Relaxed crystal structures

Ba2Mg(NH2)6 (R-3), relaxed in r2SCAN:
{"group": "R-3", "cell": {"a": 6.41, "c": 17.927}, "sites": [["Ba", "6c", 0, 0, 0.2968], ["Mg", "3a", 0, 0, 0], ["N", "18f", 0.2336, 0.9145, 0.075], ["H", "18f", 0.2276, 0.0181, 0.1173], ["H", "18f", 0.1789, 0.7542, 0.1016]]}

Ba6MgF14 (R-3), relaxed in r2SCAN:
{"group": "R-3", "cell": {"a": 11.046, "c": 10.996}, "sites": [["Mg", "3a", 0, 0, 0], ["Ba", "18f", 0.418, 0.1464, -0.0027], ["F", "6c", 0, 0, 0.3023], ["F", "18f", 0.1865, 0.1403, 0.0911], ["F", "18f", 0.4128, 0.1355, 0.758]]}

Ba6SrBr14 (R-3), relaxed in r2SCAN:
{"group": "R-3", "cell": {"a": 14.37, "c": 13.302}, "sites": [["Sr", "3a", 0, 0, 0], ["Ba", "18f", 0.428, 0.143, 0.0015], ["Br", "6c", 0, 0, 0.2442], ["Br", "18f", 0.2327, 0.1859, 0.0814], ["Br", "18f", 0.4288, 0.1427, 0.75]]}

Ba6SrI14 (R-3), relaxed in r2SCAN:
{"group": "R-3", "cell": {"a": 15.498, "c": 14.346}, "sites": [["Sr", "3a", 0, 0, 0], ["Ba", "18f", 0.4281, 0.1429, 0.0012], ["I", "6c", 0, 0, 0.2454], ["I", "18f", 0.2337, 0.1866, 0.0818], ["I", "18f", 0.4287, 0.1426, 0.75]]}

Cs2BaI4 (R-3), relaxed in r2SCAN:
{"group": "R-3", "cell": {"a": 14.971, "c": 17.506}, "sites": [["Ba", "3a", 0, 0, 0], ["Ba", "6c", 0, 0, 0.2644], ["Cs", "18f", 0.3805, -0.0161, 0.2469], ["I", "18f", 0.1895, 0.0331, 0.123], ["I", "18f", 0.1689, 0.9746, 0.3786]]}

Cs6Ba2CaI12 (R-3), relaxed in r2SCAN:
{"group": "R-3", "cell": {"a": 14.866, "c": 17.144}, "sites": [["Ca", "3a", 0, 0, 0], ["Ba", "6c", 0, 0, 0.2591], ["Cs", "18f", 0.3823, -0.0126, 0.2446], ["I", "18f", 0.1834, 0.0348, 0.1109], ["I", "18f", 0.169, 0.9752, 0.3761]]}

Cs4CaI6 (R-3c), relaxed in r2SCAN:
{"group": "R-3c", "cell": {"a": 14.657, "c": 18.468}, "sites": [["Ca", "6b", 0, 0, 0], ["Cs", "6a", 0, 0, 0.25], ["Cs", "18e", 0.3753, 0, 0.25], ["I", "36f", 0.189, 0.0284, 0.0991]]}

Rb6Ba2CaI12 (R-3), relaxed in r2SCAN:
{"group": "R-3", "cell": {"a": 14.405, "c": 16.846}, "sites": [["Ca", "3a", 0, 0, 0], ["Ba", "6c", 0, 0, 0.2617], ["Rb", "18f", 0.3801, 0.9861, 0.2468], ["I", "18f", 0.1895, 0.0381, 0.1118], ["I", "18f", 0.1753, 0.9772, 0.3815]]}
